Relaxed surfaces of CdAlAgTe3 (I-42d)

Miller indices refer to the conventional cell with roughly a = 6.4 Å, c = 37.2 Å. A slab's termination, or an adsorbate's site, needn't be the most stable one. Unless it was free, the lattice is the bulk crystal's, which may come from another functional.

A (110) slab (12 Ag, 12 Al, 12 Cd and 36 Te atoms), relaxed in r2SCAN+rVV10:
72
Lattice="9.0433 0 0 -4.5217 18.566 0 0 0 25.9319" pbc="T T F"
Te 4.695 4.579 6.73
Te -0.076 10.886 6.71
Te -0.192 16.833 7.095
Te 4.609 16.984 7.063
Te -0.022 4.785 7.388
Te 4.48 10.994 7.392
Al 6.722 3.69 7.931
Cd 2.033 9.709 7.937
Cd -2.136 9.654 7.997
Al -2.364 15.787 7.957
Ag 2.261 15.864 7.956
Ag 2.505 3.66 8.064
Ag 4.593 5.683 9.248
Ag 0.014 11.962 9.238
Cd -0.023 18.467 9.35
Cd 4.48 18.494 9.424
Te 6.733 1.623 9.479
Te -2.276 13.744 9.535
Al 0.09 6.114 9.632
Te 2.322 7.502 9.588
Al 4.48 12.39 9.582
Te 6.852 7.453 9.712
Te 2.229 13.759 9.711
Te 2.256 1.567 9.81
Te 4.546 10.887 11.748
Te 4.399 16.801 11.729
Te 0.129 16.884 11.717
Te 0.083 4.598 11.816
Te -0.026 10.84 11.829
Al 2.229 15.312 11.845
Ag -2.221 15.398 11.788
Ag 6.775 3.093 11.854
Te 4.416 4.598 11.863
Cd 2.291 9.181 11.891
Al 2.251 3.08 11.951
Cd 6.756 9.162 11.955
Al -0.01 12.363 13.981
Cd 4.495 18.445 13.977
Cd 0.03 18.464 14.041
Te 2.235 1.557 14.103
Al 4.49 6.029 14.087
Ag 0.04 6.115 14.144
Ag 4.514 12.376 14.078
Te -2.178 13.881 14.116
Te 2.156 13.881 14.069
Te 6.807 1.604 14.184
Te 6.66 7.518 14.203
Te 2.39 7.601 14.215
Te -0.005 10.85 16.122
Te 4.49 4.476 16.22
Te 4.592 16.736 16.22
Al 6.741 3.107 16.35
Al -2.17 15.397 16.299
Te 0.061 16.785 16.344
Te -0.015 4.461 16.397
Cd 6.741 9.211 16.508
Te 4.473 10.906 16.453
Cd 2.238 9.184 16.582
Ag 2.275 2.679 16.694
Ag 2.332 14.966 16.684
Cd 0.124 0.371 17.934
Ag 0.244 12.943 17.868
Cd 4.293 0.426 17.995
Al -0.103 6.504 17.975
Ag 4.522 6.581 17.976
Al 4.461 12.973 18.001
Te 6.741 1.711 18.54
Te -2.283 14.068 18.544
Te 2.069 7.55 18.837
Te 6.87 7.701 18.869
Te 2.184 1.603 19.222
Te 2.434 13.862 19.201

A (001) slab (4 Ag, 4 Al, 4 Cd and 12 Te atoms), relaxed in r2SCAN+rVV10 with the first 14 atoms held:
24
Lattice="6.3946 0 0 0 6.3946 0 0 0 32.966" pbc="T T F"
Te 1.69 1.599 11.842
Te 4.705 4.796 11.842
Al 3.197 3.197 13.305
Ag 0 0 13.373
Te 4.727 1.691 14.814
Te 1.668 4.704 14.814
Cd 3.197 0 16.483
Cd 0 3.197 16.483
Te 1.506 1.53 18.152
Te 4.888 4.865 18.152
Ag 3.197 3.197 19.593
Al 0 0 19.661
Te 4.796 1.508 21.125
Te 1.599 4.887 21.125
Cd 0 0 8.675
Te 4.416 1.709 8.759
Te 1.978 4.686 8.759
Ag 0 3.197 10.195
Al 3.197 0 10.37
Al 3.197 0 22.61
Ag 0 3.197 22.797
Cd 0 0 23.969
Te 2.007 1.729 24.194
Te 4.388 4.666 24.194

A (105) slab (12 Ag, 12 Al, 12 Cd and 36 Te atoms), relaxed in r2SCAN+rVV10 with the first 29 atoms held:
72
Lattice="6.3946 0 0 -3.1973 24.5003 0 0 0 28.596" pbc="T T F"
Te 1.69 11.595 11.493
Ag 0 9.391 11.704
Te 1.668 7.196 12.046
Cd 0 4.948 12.098
Te 1.506 2.595 12.273
Al 0 0.454 12.448
Te -1.599 22.861 12.635
Ag 3.197 20.598 12.916
Te -1.506 18.418 13.24
Cd 3.197 16.155 13.31
Te -1.668 13.787 13.502
Al 3.197 11.661 13.659
Te 4.705 9.509 13.915
Al 3.197 7.356 14.172
Te 4.727 5.23 14.329
Cd 3.197 2.862 14.521
Te 4.888 0.599 14.591
Ag 0 22.92 14.915
Te 1.599 20.656 15.196
Al 0 18.563 15.383
Te 1.506 16.422 15.558
Cd 0 14.069 15.733
Te 1.668 11.821 15.785
Ag 0 9.626 16.126
Te 1.69 7.422 16.338
Ag 0 5.219 16.55
Cd 0 0.776 16.944
Te 1.668 3.024 16.891
Te -1.691 22.923 17.119
Te 1.659 11.553 7.165
Te 1.582 2.535 7.35
Te 1.6 6.734 7.355
Cd 0.493 9.236 7.923
Al 0.452 4.599 8.229
Te -1.228 22.529 8.215
Te -1.672 17.9 8.525
Ag 0.626 0.389 8.724
Te -1.591 13.632 8.799
Al 3.115 11.584 9.235
Cd 3.659 20.458 9.198
Te 4.652 9.422 9.539
Al 3.608 15.775 9.47
Cd 3.241 7.013 9.662
Ag 2.816 2.436 9.808
Te 4.793 4.634 9.787
Te 4.782 0.388 10.347
Al -0.014 22.793 10.484
Cd -0.04 18.209 10.824
Te 1.426 20.584 10.805
Te 1.574 15.899 11.017
Ag -0.174 13.638 11.171
Al 3.22 20.728 17.333
Te -1.611 18.601 17.468
Te -1.595 14.382 18.047
Ag 2.797 16.561 18.03
Cd 3.225 12.022 18.164
Te 4.655 9.613 18.279
Al 3.158 7.437 18.562
Te 4.71 5.305 18.738
Cd 0.456 22.809 18.82
Te 4.58 0.977 19.104
Al 3.114 3.208 19.088
Ag 0.62 18.572 19.08
Al 0.455 14.411 19.612
Te 2.091 20.832 19.673
Cd 0.465 9.818 19.88
Ag 0.526 5.222 20.336
Ag 0.134 2.116 20.449
Te 1.609 12.284 20.491
Te 1.589 16.459 20.503
Te 1.844 7.645 20.766
Te 2.179 3.349 21.477

A (106) slab (20 Ag, 20 Al, 20 Cd and 60 Te atoms), relaxed in r2SCAN+rVV10 with the first 24 atoms held:
120
Lattice="6.3946 0 0 0 53.3934 0 0 0 23.5975" pbc="T T F"
Te 4.865 21.282 11.647
Te 4.796 3.568 11.735
Al 3.197 5.67 11.739
Te 4.888 34.614 11.663
Al 3.197 45.715 11.739
Ag 3.197 1.289 11.81
Te 4.704 7.818 11.759
Cd 3.197 10.177 11.799
Ag 3.197 14.637 11.81
Te 4.887 16.851 11.799
Ag 3.197 19.065 11.788
Cd 3.197 23.526 11.799
Te 4.704 25.885 11.838
Ag 3.197 32.414 11.788
Cd 3.197 36.874 11.799
Te 4.727 39.25 11.822
Te 4.705 43.548 11.799
Te 4.727 47.847 11.775
Cd 3.197 50.222 11.799
Al 3.197 28.033 11.859
Te 4.796 30.134 11.862
Al 3.197 41.381 11.859
Te 4.888 52.482 11.934
Te 4.865 12.421 11.95
Te 4.801 8.155 6.828
Te 4.973 43.924 6.927
Te 5.1 25.939 6.951
Te 4.97 39.366 6.968
Te 4.714 48.148 6.953
Te 4.734 30.533 7.074
Te 4.813 12.312 7.216
Te 5.053 21.438 7.233
Te 4.67 52.362 7.225
Te 5.204 3.593 7.299
Te 5.065 16.945 7.355
Te 4.951 34.71 7.409
Al 3.651 10.12 7.903
Ag 3.771 23.773 7.941
Cd 3.718 28.036 7.931
Ag 3.849 5.908 8.006
Ag 3.765 37.163 7.967
Cd 3.761 41.611 7.959
Al 3.567 50.201 8.013
Cd 3.649 1.521 8.125
Cd 3.66 14.712 8.055
Ag 3.733 19.243 8.057
Al 3.671 32.563 8.11
Al 4.074 45.924 8.234
Ag 6.005 7.846 9.292
Al 6.341 21.316 9.423
Cd 6.301 25.718 9.435
Ag 6.194 30.187 9.412
Cd 6.289 39.215 9.378
Ag 6.167 43.654 9.411
Ag 6.07 47.638 9.355
Te 1.602 10.021 9.454
Te 1.553 23.434 9.538
Te 1.521 32.503 9.538
Al 0.084 34.732 9.53
Te 1.522 36.907 9.538
Te 1.804 45.756 9.52
Te 1.505 50.01 9.508
Cd 6.365 52.413 9.514
Al 0.005 3.679 9.6
Te 1.606 5.752 9.61
Cd 0.014 12.384 9.586
Al 6.355 17.002 9.592
Te 1.484 19.144 9.583
Te 1.415 1.398 9.706
Te 1.455 14.802 9.665
Te 1.635 28.091 9.742
Te 1.619 41.487 9.761
Te 1.619 45.609 13.836
Te 1.635 5.612 13.855
Te 1.455 18.9 13.933
Te 1.415 32.305 13.891
Te 1.484 14.559 14.014
Al 6.355 16.701 14.006
Cd 0.014 21.319 14.011
Te 1.606 27.951 13.988
Al 0.005 30.024 13.998
Te 1.521 1.2 14.059
Te 1.553 10.269 14.059
Te 1.602 23.682 14.143
Cd 6.365 34.683 14.083
Te 1.505 37.086 14.09
Te 1.804 41.341 14.078
Te 1.522 50.189 14.059
Al 0.084 52.365 14.067
Ag 6.194 3.516 14.185
Cd 6.301 7.985 14.162
Al 6.341 12.387 14.175
Ag 6.07 39.459 14.243
Ag 6.167 43.443 14.186
Cd 6.289 47.881 14.22
Ag 6.005 25.857 14.306
Al 4.074 41.172 15.364
Al 3.671 1.14 15.487
Ag 3.733 14.46 15.54
Cd 3.66 18.991 15.542
Cd 3.649 32.182 15.472
Ag 3.849 27.795 15.591
Al 3.567 36.895 15.584
Cd 3.761 45.485 15.638
Ag 3.765 49.933 15.63
Cd 3.718 5.667 15.666
Ag 3.771 9.93 15.656
Al 3.651 23.582 15.695
Te 5.065 16.758 16.242
Te 4.951 52.386 16.188
Te 5.204 30.11 16.298
Te 5.053 12.265 16.364
Te 4.813 21.391 16.382
Te 4.67 34.734 16.372
Te 4.734 3.17 16.524
Te 5.1 7.764 16.646
Te 4.714 38.948 16.644
Te 4.97 47.731 16.629
Te 4.973 43.173 16.67
Te 4.801 25.548 16.769

A (103) slab (8 Ag, 8 Al, 8 Cd and 24 Te atoms), relaxed in r2SCAN+rVV10 with the first 21 atoms held:
48
Lattice="6.3946 0 0 -3.1973 20.8974 0 0 0 27.1686" pbc="T T F"
Al 3.197 20.451 11.416
Al 3.197 6.668 11.492
Cd 0 13.56 11.454
Te 1.668 11.385 12.026
Te 4.727 4.636 12.138
Te -1.599 18.459 12.083
Cd 3.197 2.377 12.874
Ag 0 9.329 12.867
Ag 3.197 16.322 12.881
Te 4.888 0.192 13.467
Te 1.69 7.235 13.584
Te -1.506 14.277 13.701
Ag 0 5.14 14.301
Cd 3.197 12.092 14.294
Ag 0 19.044 14.287
Te 4.727 9.833 15.031
Te 1.668 3.084 15.142
Te 1.599 16.908 15.085
Cd 0 0.91 15.715
Al 3.197 7.801 15.676
Al 0 14.915 15.753
Te -1.015 17.016 7.801
Ag 3.363 18.573 8.411
Te -1.524 12.79 9.147
Te 1.97 5.938 9.289
Cd 3.718 15.399 9.314
Te 1.471 20.079 9.412
Al 0.016 17.979 10.034
Te 4.627 8.694 10.421
Te 1.631 1.462 10.58
Cd 0.492 3.958 10.578
Al 3.734 11.064 10.61
Ag 0.804 7.91 10.658
Te 1.462 15.861 10.801
Te 4.647 5.752 16.368
Te -1.691 19.507 16.383
Te 1.615 12.981 16.492
Cd 0.52 10.461 16.63
Al 3.232 17.454 17.148
Al 3.125 3.675 17.307
Te -1.765 15.255 17.686
Ag 0.581 6.052 17.808
Te 1.906 8.469 17.802
Te 4.918 1.801 17.929
Cd 0.545 20.228 17.928
Ag 0.135 16.758 18.687
Te 1.654 4.085 19.266
Te 2.114 18.333 19.331
